Relaxed structures from a DFT study of an adlayer of Cp on Si-terminated NbSi2(10-12)

They can include metastable forms and reference structures, such as a clean host or a free molecule. Learned potentials proposed many of the starting structures, and made any amorphous part.

A slab (C40H40Nb27Si60), relaxed in rev-vdW-DF2 with the first 45 atoms held:
167
Lattice="14.3393 0 0 -4.658 10.7008 0 0 0 25" pbc="T T F"
Si 10.837 1.617 6
Si 6.56 2.243 6.037
Si -0.275 5.184 6
Si 9.787 5.81 6.037
Si 2.952 8.751 6
Si -1.325 9.377 6.037
Si 13.782 0.504 6.487
Si 2.67 4.071 6.487
Si 5.897 7.638 6.487
Nb 8.364 0.541 6.881
Si 4.105 1.081 6.863
Nb 11.592 4.108 6.881
Si 7.332 4.648 6.863
Nb 0.479 7.674 6.881
Si 10.559 8.215 6.863
Nb 0.284 2.986 7.313
Nb 3.511 6.553 7.313
Nb 6.738 10.12 7.313
Nb 1.702 0.082 7.744
Nb 4.929 3.648 7.744
Nb 8.156 7.215 7.744
Si 9.119 3.031 7.763
Si -1.993 6.598 7.763
Si 1.234 10.165 7.763
Si 12.238 1.901 8.138
Si 1.126 5.468 8.138
Si 4.353 9.035 8.138
Si 6.803 2.023 8.588
Si 2.526 2.649 8.626
Si 10.03 5.59 8.588
Si 5.753 6.216 8.626
Si -1.082 9.157 8.588
Si 8.981 9.783 8.626
Si 9.748 0.911 9.076
Si -1.364 4.478 9.076
Si 1.863 8.045 9.076
Nb 4.331 0.947 9.47
Si 0.071 1.487 9.451
Nb 7.558 4.514 9.47
Si 3.298 5.054 9.451
Nb 10.785 8.081 9.47
Si 6.525 8.621 9.451
Nb 10.589 3.393 9.901
Nb -0.523 6.96 9.901
Nb 2.704 10.526 9.901
Nb 12.022 0.509 10.314
Si 5.093 3.446 10.322
Nb 0.873 4.067 10.291
Si 8.309 6.986 10.293
Si -2.783 10.568 10.318
Nb 4.122 7.651 10.366
Si 8.234 2.281 10.729
Si 11.425 5.872 10.711
Si 0.308 9.42 10.678
Si 4.982 10.228 11.121
Si 2.686 2.415 11.188
Si 12.828 3.074 11.154
Si 5.916 6.006 11.178
Si 1.76 6.647 11.215
Si 9.22 9.581 11.251
Si 5.788 1.33 11.73
Si 8.93 4.918 11.762
Si -2.222 8.475 11.769
Nb 0.285 1.419 12.009
Nb 6.837 8.583 11.973
Nb 3.525 4.928 12.069
Si 2.473 8.952 12.101
Si 10.477 1.88 12.179
Si -0.662 5.396 12.18
Nb 3.428 0.204 12.373
Nb 6.575 3.785 12.404
Nb 9.769 7.347 12.44
Nb 8.07 0.737 12.842
Nb 11.208 4.434 12.818
Nb 0.055 7.975 12.792
Si 12.345 0.413 12.901
Si 1.139 3.775 12.883
Si 4.195 2.654 13.053
Si 7.303 6.333 13.12
Si 4.59 8.33 13.161
Si -3.603 9.984 13.172
Si 8.854 3.09 13.52
Si -2.237 6.758 13.616
Si 1.119 10.187 13.624
Si -1.244 2.877 13.786
Si 1.388 5.955 13.825
C 4.541 5.716 13.967
Si 5.694 10.414 14.01
C 6.004 5.417 14.348
H 3.654 0.489 14.525
H 6.185 4.313 14.529
H 3.959 4.951 14.547
C 4.261 7.067 14.636
C 3.779 1.618 14.657
C 10.389 7.65 14.752
H 9.481 7.043 14.911
H 3.207 7.211 14.922
C 10.289 9.144 14.895
H 6.041 1.802 15.034
H 11.005 4.742 15.108
H 9.265 9.497 15.091
H 1.652 2.009 15.276
C 5.03 2.075 15.336
H 10.118 2.266 15.341
C 9.435 3.126 15.407
C 2.704 2.172 15.48
C -2.721 7.241 15.5
H 0.828 8.596 15.47
H 3.405 9.23 15.504
C 10.066 4.435 15.605
C 6.189 6.172 15.627
C 1.184 9.648 15.565
H 12.035 1.927 15.688
C 13.019 2.442 15.722
H 1.124 4.438 15.745
H 7.557 8.432 15.679
H -0.08 0.569 15.777
C 1.334 5.518 15.803
C 5.199 7.073 15.789
C -3.009 9.506 15.89
C 6.022 10.087 15.934
H -0.783 6.243 16.081
H -2.726 6.309 16.07
H 5.126 9.469 16.098
C 2.59 9.686 16.051
C -2.252 8.431 16.206
H -2.84 10.523 16.246
C -0.325 1.5 16.267
H 7.026 6.015 16.304
C 7.238 9.293 16.26
C 4.676 2.856 16.412
C 8.386 3.045 16.431
C 0.233 6.28 16.442
C 3.248 2.867 16.529
H 3.497 5.416 16.531
H 7.739 2.183 16.585
C 9.412 5.094 16.619
C 0.43 10.326 16.643
H -0.643 10.494 16.645
C -1.36 3.53 16.739
H 12.319 4.388 16.71
C 2.502 5.824 16.667
H 5.091 7.694 16.676
H -1.407 8.428 16.887
C 10.652 0.429 17.013
H 9.623 6.091 17.003
H 9.868 1.168 17.142
H 5.373 3.36 17.081
C 8.392 4.213 17.142
H 2.687 3.373 17.311
C 2.634 10.299 17.269
C 7.812 9.787 17.39
C 0.153 1.967 17.453
C 0.709 6.96 17.522
C 1.291 10.679 17.641
C -0.49 3.233 17.744
C 2.124 6.675 17.66
C 11.687 0.211 17.866
H 8.722 9.413 17.863
H 3.526 10.463 17.874
H 7.738 4.458 17.98
H 0.899 1.481 18.083
H 0.142 7.611 18.186
H 2.771 7.077 18.439
H 5.674 0.493 18.561
H -0.3 3.852 18.621
H 11.906 0.794 18.761

A slab (C40H40Nb27Si60), relaxed in rev-vdW-DF2 with the first 45 atoms held:
167
Lattice="14.3393 0 0 -4.658 10.7008 0 0 0 25" pbc="T T F"
Si 10.837 1.617 6
Si 6.56 2.243 6.037
Si -0.275 5.184 6
Si 9.787 5.81 6.037
Si 2.952 8.751 6
Si -1.325 9.377 6.037
Si 13.782 0.504 6.487
Si 2.67 4.071 6.487
Si 5.897 7.638 6.487
Nb 8.364 0.541 6.881
Si 4.105 1.081 6.863
Nb 11.592 4.108 6.881
Si 7.332 4.648 6.863
Nb 0.479 7.674 6.881
Si 10.559 8.215 6.863
Nb 0.284 2.986 7.313
Nb 3.511 6.553 7.313
Nb 6.738 10.12 7.313
Nb 1.702 0.082 7.744
Nb 4.929 3.648 7.744
Nb 8.156 7.215 7.744
Si 9.119 3.031 7.763
Si -1.993 6.598 7.763
Si 1.234 10.165 7.763
Si 12.238 1.901 8.138
Si 1.126 5.468 8.138
Si 4.353 9.035 8.138
Si 6.803 2.023 8.588
Si 2.526 2.649 8.626
Si 10.03 5.59 8.588
Si 5.753 6.216 8.626
Si -1.082 9.157 8.588
Si 8.981 9.783 8.626
Si 9.748 0.911 9.076
Si -1.364 4.478 9.076
Si 1.863 8.045 9.076
Nb 4.331 0.947 9.47
Si 0.071 1.487 9.451
Nb 7.558 4.514 9.47
Si 3.298 5.054 9.451
Nb 10.785 8.081 9.47
Si 6.525 8.621 9.451
Nb 10.589 3.393 9.901
Nb -0.523 6.96 9.901
Nb 2.704 10.526 9.901
Nb 12.021 0.497 10.31
Si 5.075 3.44 10.329
Nb 0.877 4.058 10.285
Si 8.313 7 10.322
Si -2.794 10.569 10.335
Nb 4.123 7.663 10.36
Si 8.224 2.284 10.733
Si 11.42 5.898 10.697
Si 0.291 9.433 10.659
Si 12.832 3.059 11.141
Si 4.974 10.243 11.13
Si 2.683 2.388 11.203
Si 5.917 6.009 11.182
Si 1.768 6.633 11.22
Si 9.212 9.574 11.315
Si 5.774 1.313 11.754
Si 8.914 4.901 11.79
Si -2.244 8.463 11.754
Nb 0.279 1.403 12.019
Nb 6.8 8.584 11.985
Nb 3.518 4.908 12.073
Si -0.702 5.394 12.126
Si 2.451 8.958 12.053
Si 10.471 1.907 12.216
Nb 3.414 0.182 12.41
Nb 6.549 3.782 12.405
Nb 9.782 7.312 12.43
Nb 0.019 7.955 12.735
Nb 8.065 0.764 12.841
Nb 11.221 4.435 12.767
Si 12.321 0.403 12.895
Si 1.117 3.802 12.881
Si 4.193 2.637 13.074
Si 7.28 6.338 13.138
Si 4.539 8.41 13.168
Si -3.59 9.922 13.255
Si -2.184 6.766 13.533
Si 8.821 3.147 13.575
Si 1.128 10.143 13.617
Si 13.056 2.848 13.776
C 4.505 5.833 13.876
Si 1.131 5.937 13.912
Si 5.652 10.459 14.019
H 3.813 4.976 14.213
C 5.898 5.478 14.367
H 6.038 4.365 14.524
H 3.55 0.476 14.561
C 4.141 7.103 14.61
C 3.671 1.607 14.658
H 3.065 7.223 14.815
H 9.22 7.375 14.931
H 5.909 1.736 15.147
C 10.221 9.424 15.089
H 9.257 9.966 15.12
H 1.523 2.087 15.157
H 1.795 8.687 15.335
C 4.897 2.054 15.382
C 2.57 2.219 15.41
H 10.246 5.456 15.356
C 10.02 7.984 15.375
H 10.121 2.794 15.538
C 9.222 3.441 15.461
C 1.483 9.731 15.538
H 12.032 1.758 15.605
C 12.875 2.476 15.721
C 6.028 6.217 15.661
H 7.5 8.505 15.747
H 0.758 4.407 15.837
C 0.94 5.494 15.84
C 5.023 7.107 15.798
C 9.524 4.829 15.876
C 5.927 10.124 15.941
H -0.684 9.314 15.997
H 5.049 9.468 16.067
C -3.15 9.857 16.12
H 3.512 10.575 16.109
H 1.923 0.156 16.215
H 0.074 0.893 16.223
H -1.197 6.221 16.152
H 11.694 4.333 16.337
C 7.155 9.372 16.3
C 0.24 9.776 16.327
H 7.71 2.027 16.416
C 4.514 2.859 16.428
C 8.184 3.001 16.429
H 6.84 6.059 16.362
C 2.471 10.448 16.376
C -0.398 1.82 16.507
C 3.083 2.92 16.469
H 3.141 5.503 16.466
C -0.16 6.271 16.471
C 10.787 7.636 16.463
C 12.461 3.612 16.59
C 2.14 5.889 16.631
H 4.876 7.727 16.681
H 10.856 6.662 16.938
C -2.843 8.795 16.919
C 10.506 0.487 16.995
C 8.794 5.138 16.983
H 9.707 1.216 17.093
H 5.192 3.359 17.118
H 2.497 3.454 17.213
C 7.961 3.999 17.324
C 7.703 9.909 17.424
C 6.519 0.154 17.527
H 8.807 6.081 17.529
C 0.343 7.013 17.494
C 0.47 10.452 17.488
C 1.772 6.788 17.585
C -0.212 2.488 17.679
C -1.138 3.602 17.73
H -2.167 8.812 17.773
C 11.539 0.322 17.863
H 8.613 9.566 17.917
H 7.272 3.965 18.169
H -0.22 7.668 18.154
H 6.989 0.705 18.342
H 2.437 7.263 18.308
H -0.262 10.659 18.27
H 0.493 2.216 18.465
H -1.206 4.326 18.541
H 11.73 0.934 18.743

A slab (C40H40Nb27Si60), relaxed in rev-vdW-DF2 with the first 45 atoms held:
167
Lattice="14.3393 0 0 -4.658 10.7008 0 0 0 25" pbc="T T F"
Si 10.837 1.617 6
Si 6.56 2.243 6.037
Si -0.275 5.184 6
Si 9.787 5.81 6.037
Si 2.952 8.751 6
Si -1.325 9.377 6.037
Si 13.782 0.504 6.487
Si 2.67 4.071 6.487
Si 5.897 7.638 6.487
Nb 8.364 0.541 6.881
Si 4.105 1.081 6.863
Nb 11.592 4.108 6.881
Si 7.332 4.648 6.863
Nb 0.479 7.674 6.881
Si 10.559 8.215 6.863
Nb 0.284 2.986 7.313
Nb 3.511 6.553 7.313
Nb 6.738 10.12 7.313
Nb 1.702 0.082 7.744
Nb 4.929 3.648 7.744
Nb 8.156 7.215 7.744
Si 9.119 3.031 7.763
Si -1.993 6.598 7.763
Si 1.234 10.165 7.763
Si 12.238 1.901 8.138
Si 1.126 5.468 8.138
Si 4.353 9.035 8.138
Si 6.803 2.023 8.588
Si 2.526 2.649 8.626
Si 10.03 5.59 8.588
Si 5.753 6.216 8.626
Si -1.082 9.157 8.588
Si 8.981 9.783 8.626
Si 9.748 0.911 9.076
Si -1.364 4.478 9.076
Si 1.863 8.045 9.076
Nb 4.331 0.947 9.47
Si 0.071 1.487 9.451
Nb 7.558 4.514 9.47
Si 3.298 5.054 9.451
Nb 10.785 8.081 9.47
Si 6.525 8.621 9.451
Nb 10.589 3.393 9.901
Nb -0.523 6.96 9.901
Nb 2.704 10.526 9.901
Nb 12.02 0.504 10.307
Si 5.084 3.454 10.323
Nb 0.872 4.064 10.287
Si 8.312 7.012 10.311
Si -2.789 10.571 10.327
Nb 4.123 7.643 10.37
Si 8.236 2.286 10.72
Si 11.424 5.891 10.7
Si 0.312 9.396 10.688
Si 4.972 10.237 11.144
Si 2.694 2.415 11.194
Si 12.83 3.072 11.162
Si 5.938 6.009 11.179
Si 1.748 6.652 11.243
Si 9.215 9.571 11.303
Si 5.791 1.362 11.694
Si 8.922 4.933 11.705
Si -2.189 8.473 11.764
Nb 0.277 1.406 12.02
Nb 3.529 4.922 12.045
Nb 6.804 8.578 11.977
Si -0.664 5.374 12.123
Si 2.493 8.989 12.073
Si 10.483 1.883 12.19
Nb 3.432 0.214 12.372
Nb 6.559 3.802 12.411
Nb 9.803 7.308 12.416
Nb 11.188 4.418 12.821
Si 12.316 0.374 12.896
Nb 8.068 0.798 12.861
Si 1.155 3.722 12.871
Nb 0.078 7.991 12.894
Si 4.212 2.644 13.071
Si 4.551 8.186 13.114
Si 7.273 6.333 13.164
Si -3.548 9.96 13.208
Si 8.852 3.206 13.448
Si -2.192 6.74 13.538
Si 1.143 10.257 13.57
Si 12.978 2.786 13.813
Si 1.175 5.821 13.876
C 4.509 5.649 13.967
Si 5.639 10.306 13.952
C 5.969 5.447 14.429
H 3.639 0.522 14.541
H 3.943 4.868 14.538
H 9.321 7.291 14.544
H 6.207 4.354 14.601
C 4.112 6.984 14.596
C 3.817 1.641 14.701
H 3.026 7.082 14.763
H 10.84 4.306 14.927
C 9.761 3.952 15.044
C 10.214 7.805 14.977
C -4.02 9.279 14.993
H 0.753 8.216 15.109
H 9.314 9.741 15.06
H 6.073 1.683 15.176
H 1.689 2.134 15.255
H 7.583 8.323 15.349
C 1.053 9.292 15.324
H 10.146 1.741 15.368
H 3.317 9.105 15.361
C 5.063 1.983 15.456
C 2.737 2.218 15.516
H 12.053 1.568 15.644
C 9.551 2.606 15.625
H 8.759 5.88 15.684
C 5.986 6.181 15.741
H 0.201 0.829 15.832
C 12.863 2.316 15.757
H 0.839 4.241 15.766
C 8.856 4.81 15.808
C 0.971 5.335 15.804
C 4.931 7.011 15.836
C 2.426 9.42 15.884
C 6.012 9.867 15.855
C 7.264 9.094 16.044
H 5.145 9.196 15.958
H -1.209 5.918 16.063
C 10.911 7.301 16.076
C -3.168 9.569 16.154
C -0.298 1.643 16.334
H -0.885 9.879 16.316
C -0.189 6.043 16.409
H 10.959 6.258 16.383
C 0.193 9.852 16.38
H 3.14 5.415 16.515
H 6.756 6.095 16.5
H -2.852 10.564 16.462
C 4.711 2.721 16.554
C 8.568 2.685 16.598
C 3.278 2.83 16.612
C 2.119 5.758 16.647
C 8.162 4.038 16.718
H 4.697 7.596 16.726
C 12.493 3.316 16.797
H 11.631 3.977 16.763
C -2.841 8.394 16.781
C 10.643 0.063 17.054
C 2.354 10.02 17.109
H 8.144 1.852 17.153
C 7.875 9.481 17.197
H 9.841 0.743 17.305
H 5.405 3.144 17.279
H 2.717 3.343 17.391
H 7.405 4.396 17.412
C 0.968 10.27 17.423
C -0.003 2.181 17.549
C 0.246 6.799 17.455
C 1.678 6.627 17.599
H 8.816 9.093 17.587
H -2.231 8.299 17.676
H 3.204 10.256 17.749
C -0.975 3.218 17.838
C 7.071 10.507 17.831
H -0.361 7.428 18.102
H 0.815 1.883 18.205
H 5.261 0.043 18.334
H 2.293 7.115 18.355
H -0.993 3.825 18.742
H 11.963 0.293 18.777

A slab (C40H40Nb27Si60), relaxed in rev-vdW-DF2 with the first 45 atoms held:
167
Lattice="14.3393 0 0 -4.658 10.7008 0 0 0 25" pbc="T T F"
Si 10.837 1.617 6
Si 6.56 2.243 6.037
Si -0.275 5.184 6
Si 9.787 5.81 6.037
Si 2.952 8.751 6
Si -1.325 9.377 6.037
Si 13.782 0.504 6.487
Si 2.67 4.071 6.487
Si 5.897 7.638 6.487
Nb 8.364 0.541 6.881
Si 4.105 1.081 6.863
Nb 11.592 4.108 6.881
Si 7.332 4.648 6.863
Nb 0.479 7.674 6.881
Si 10.559 8.215 6.863
Nb 0.284 2.986 7.313
Nb 3.511 6.553 7.313
Nb 6.738 10.12 7.313
Nb 1.702 0.082 7.744
Nb 4.929 3.648 7.744
Nb 8.156 7.215 7.744
Si 9.119 3.031 7.763
Si -1.993 6.598 7.763
Si 1.234 10.165 7.763
Si 12.238 1.901 8.138
Si 1.126 5.468 8.138
Si 4.353 9.035 8.138
Si 6.803 2.023 8.588
Si 2.526 2.649 8.626
Si 10.03 5.59 8.588
Si 5.753 6.216 8.626
Si -1.082 9.157 8.588
Si 8.981 9.783 8.626
Si 9.748 0.911 9.076
Si -1.364 4.478 9.076
Si 1.863 8.045 9.076
Nb 4.331 0.947 9.47
Si 0.071 1.487 9.451
Nb 7.558 4.514 9.47
Si 3.298 5.054 9.451
Nb 10.785 8.081 9.47
Si 6.525 8.621 9.451
Nb 10.589 3.393 9.901
Nb -0.523 6.96 9.901
Nb 2.704 10.526 9.901
Nb 12.023 0.499 10.315
Si 5.078 3.437 10.332
Nb 0.877 4.059 10.295
Si 8.31 7.011 10.32
Si -2.789 10.57 10.337
Nb 4.123 7.661 10.359
Si 8.232 2.281 10.73
Si 11.41 5.885 10.703
Si 0.296 9.422 10.658
Si 4.97 10.242 11.132
Si 2.69 2.386 11.209
Si 12.827 3.062 11.163
Si 5.922 6.008 11.176
Si 1.763 6.625 11.237
Si 9.215 9.577 11.323
Si 8.919 4.914 11.726
Si 5.793 1.306 11.767
Si -2.24 8.462 11.758
Nb 0.284 1.411 12.021
Nb 6.797 8.585 11.981
Si 2.455 8.973 12.043
Nb 3.531 4.899 12.053
Si -0.714 5.38 12.089
Si 10.47 1.883 12.179
Nb 3.438 0.18 12.406
Nb 6.56 3.792 12.413
Nb 9.785 7.309 12.427
Nb 0.018 7.942 12.748
Nb 11.186 4.406 12.822
Si 12.325 0.41 12.907
Nb 8.088 0.765 12.861
Si 1.116 3.822 12.902
Si 4.213 2.636 13.074
Si 7.25 6.339 13.141
Si 4.528 8.403 13.152
Si -3.547 9.954 13.23
Si 8.84 3.186 13.498
Si -2.175 6.73 13.545
Si 1.14 10.126 13.63
Si 13.049 2.822 13.842
C 4.476 5.841 13.851
Si 0.98 5.917 14.015
Si 5.673 10.418 14.025
H 3.787 4.975 14.177
C 5.857 5.518 14.391
H 6.015 4.407 14.537
H 3.646 0.488 14.58
C 4.055 7.101 14.567
H 9.223 7.427 14.633
C 3.759 1.62 14.684
H 2.964 7.2 14.698
H 10.788 4.452 14.893
C 9.738 4.01 15.037
C -3.986 9.349 15.035
H 6.009 1.777 15.145
C 10.099 7.897 15.117
H 1.619 2.072 15.214
H 9.397 9.895 15.152
H 7.541 8.378 15.338
H 2.051 8.813 15.341
C 4.993 2.068 15.396
H 8.594 5.927 15.449
C 2.664 2.206 15.464
C 1.631 9.819 15.535
H 10.322 1.906 15.639
H 12.169 1.597 15.672
C 8.808 4.91 15.744
C 5.893 6.229 15.712
C 12.969 2.356 15.795
C 4.86 7.089 15.81
C 9.715 2.774 15.853
H 0.693 4.272 15.886
C 0.837 5.362 15.913
C 6.005 9.927 15.92
H 8.233 0.213 16.01
H 5.108 9.29 15.995
H 0.26 0.817 16.076
C 7.246 9.129 16.064
H -0.465 9.177 16.083
C -3.03 9.607 16.129
C 10.788 7.379 16.196
H -1.289 6.025 16.348
C 2.57 10.655 16.329
H 3.072 5.441 16.38
C 0.418 9.737 16.375
H -2.583 10.574 16.357
C -0.245 1.679 16.478
C 4.617 2.847 16.462
C 3.185 2.895 16.526
H 6.654 6.099 16.472
C 2.077 5.811 16.602
C -0.238 6.12 16.594
H 10.746 6.351 16.552
H 11.734 4.093 16.652
H 4.638 7.677 16.701
C 12.548 3.389 16.785
C 8.295 4.258 16.836
C -2.805 8.44 16.808
C 8.848 2.945 16.901
C 10.676 0.094 17.138
H 5.303 3.334 17.155
C 7.896 9.49 17.203
H 2.605 3.413 17.287
H 9.869 0.748 17.439
C 6.62 0.295 17.501
C 1.752 6.743 17.542
C 0.316 6.923 17.546
C 0.624 10.439 17.524
H 7.579 4.662 17.551
H 8.843 9.084 17.558
C -0.038 2.238 17.701
H 8.606 2.215 17.667
H -2.168 8.324 17.682
C -1.004 3.302 17.89
C 7.12 10.512 17.879
H 2.449 7.271 18.194
H -0.213 7.596 18.216
H 7.045 0.896 18.304
H -0.089 10.567 18.339
H 0.711 1.924 18.429
H 12.037 0.267 18.834
H -1.07 3.941 18.77

A slab (C45H45Nb27Si60), relaxed in rev-vdW-DF2 with the first 45 atoms held:
177
Lattice="14.3393 0 0 -4.658 10.7008 0 0 0 25" pbc="T T F"
Si 10.837 1.617 6
Si 6.56 2.243 6.037
Si -0.275 5.184 6
Si 9.787 5.81 6.037
Si 2.952 8.751 6
Si -1.325 9.377 6.037
Si 13.782 0.504 6.487
Si 2.67 4.071 6.487
Si 5.897 7.638 6.487
Nb 8.364 0.541 6.881
Si 4.105 1.081 6.863
Nb 11.592 4.108 6.881
Si 7.332 4.648 6.863
Nb 0.479 7.674 6.881
Si 10.559 8.215 6.863
Nb 0.284 2.986 7.313
Nb 3.511 6.553 7.313
Nb 6.738 10.12 7.313
Nb 1.702 0.082 7.744
Nb 4.929 3.648 7.744
Nb 8.156 7.215 7.744
Si 9.119 3.031 7.763
Si -1.993 6.598 7.763
Si 1.234 10.165 7.763
Si 12.238 1.901 8.138
Si 1.126 5.468 8.138
Si 4.353 9.035 8.138
Si 6.803 2.023 8.588
Si 2.526 2.649 8.626
Si 10.03 5.59 8.588
Si 5.753 6.216 8.626
Si -1.082 9.157 8.588
Si 8.981 9.783 8.626
Si 9.748 0.911 9.076
Si -1.364 4.478 9.076
Si 1.863 8.045 9.076
Nb 4.331 0.947 9.47
Si 0.071 1.487 9.451
Nb 7.558 4.514 9.47
Si 3.298 5.054 9.451
Nb 10.785 8.081 9.47
Si 6.525 8.621 9.451
Nb 10.589 3.393 9.901
Nb -0.523 6.96 9.901
Nb 2.704 10.526 9.901
Nb 12.016 0.511 10.302
Si 5.049 3.427 10.337
Nb 0.884 4.033 10.32
Si 8.332 6.992 10.313
Si -2.791 10.605 10.324
Nb 4.128 7.631 10.352
Si 8.243 2.297 10.701
Si 11.409 5.847 10.683
Si 0.341 9.418 10.682
Si 4.97 10.248 11.138
Si 2.816 2.438 11.154
Si 12.818 3.045 11.177
Si 5.94 6.033 11.214
Si 1.763 6.602 11.207
Si 9.226 9.609 11.232
Si 5.725 1.349 11.687
Si -2.167 8.535 11.691
Si 8.863 4.879 11.836
Nb 6.848 8.648 11.911
Nb 3.474 4.825 12.049
Nb 0.338 1.402 12.073
Si -0.738 5.418 12.081
Si 2.538 8.939 12.128
Si 10.393 1.977 12.263
Nb 3.321 0.182 12.441
Nb 6.544 3.795 12.402
Nb 9.768 7.333 12.436
Nb 8.014 0.79 12.804
Nb 0.158 7.952 12.793
Si 12.216 0.442 12.9
Si 0.989 3.903 12.939
Nb 11.185 4.492 12.871
Si 4.636 7.975 12.994
Si 7.309 6.471 13.149
Si -3.742 9.787 13.304
Si -2.132 6.868 13.373
Si 1.04 10.284 13.474
Si 2.58 2.273 13.686
Si 12.998 2.793 13.815
Si 8.737 3.107 13.802
C 4.722 4.381 13.921
Si 1.785 6.054 13.942
Si 5.478 10.114 13.858
H 4.376 3.416 14.3
C 3.8 5.587 14.339
C 6.057 4.685 14.444
C 4.74 6.779 14.497
H 3.38 0.25 14.739
C 6.168 6.176 14.661
H 7.834 0.675 14.756
C 6.777 0.169 14.95
H 8.548 5.649 15.029
C 9.605 5.877 14.968
C 10.139 7.168 14.982
H 8.012 8.852 14.966
C 10.635 4.891 15.145
C 11.864 5.599 15.132
H 0.784 0.494 15.16
C -2.739 7.062 15.165
H 9.571 8.05 15.221
C -3.409 10.194 15.244
H 6.395 4.065 15.276
H 3.472 5.275 15.338
H 5.521 1.987 15.385
H 2.306 3.906 15.351
H -1.507 5.207 15.416
H 4.477 7.359 15.4
C -1.935 10.325 15.367
H -0.418 7.537 15.544
H 11.523 2.364 15.559
C 2.602 2.882 15.621
H 10.49 3.936 15.632
H 6.602 6.444 15.627
H 3.014 8.87 15.57
H 13.072 0.206 15.702
H 7.464 2.543 15.711
H 0.483 4.962 15.733
C 6.088 9.74 15.72
C 6.013 1.113 15.792
C 12.618 2.421 15.771
C 8.462 3.025 15.809
C 1.116 5.868 15.848
C 7.282 8.868 15.773
H 11.109 0.074 15.909
H -2.225 7.688 15.89
C 2.46 9.755 15.871
H 9.579 1.077 16.018
H 0.494 2.228 16.081
C 0.268 7.036 16.224
C 12.967 1.086 16.322
C 1.505 2.334 16.445
H 4.701 3.431 16.391
C 9.323 2.02 16.478
C -3.806 9.59 16.537
C 3.745 2.951 16.579
C -1.53 9.841 16.575
H 7.66 4.951 16.787
H 9.512 9.394 16.844
C 8.296 4.071 16.864
C 7.268 8.134 16.921
H -0.509 9.861 16.938
C 12.74 3.308 16.981
H -1.838 4.362 17.041
C 5.346 9.38 16.962
C 5.999 0.648 17.076
C 1.961 5.665 17.061
C 2.033 10.086 17.122
H 2.671 4.857 17.214
H 8.032 7.42 17.237
C -2.696 9.412 17.311
H 4.457 9.892 17.307
C 0.535 7.4 17.505
C 13.147 1.16 17.668
C 1.947 2.088 17.706
C 6.062 8.451 17.659
C 9.602 2.412 17.753
C 3.331 2.489 17.791
H 5.503 1.119 17.92
C 8.958 3.686 17.992
C 1.588 6.553 18.022
H 2.17 9.483 18.018
C 13.006 2.539 18.071
H 0.06 8.206 18.058
H 13.393 0.329 18.329
H -2.686 9.025 18.331
H 1.35 1.701 18.53
H 10.194 1.853 18.477
H 5.794 8.039 18.632
H 3.927 2.484 18.705
H 8.979 4.233 18.935
H 1.992 6.596 19.034
H -1.247 2.911 19.092
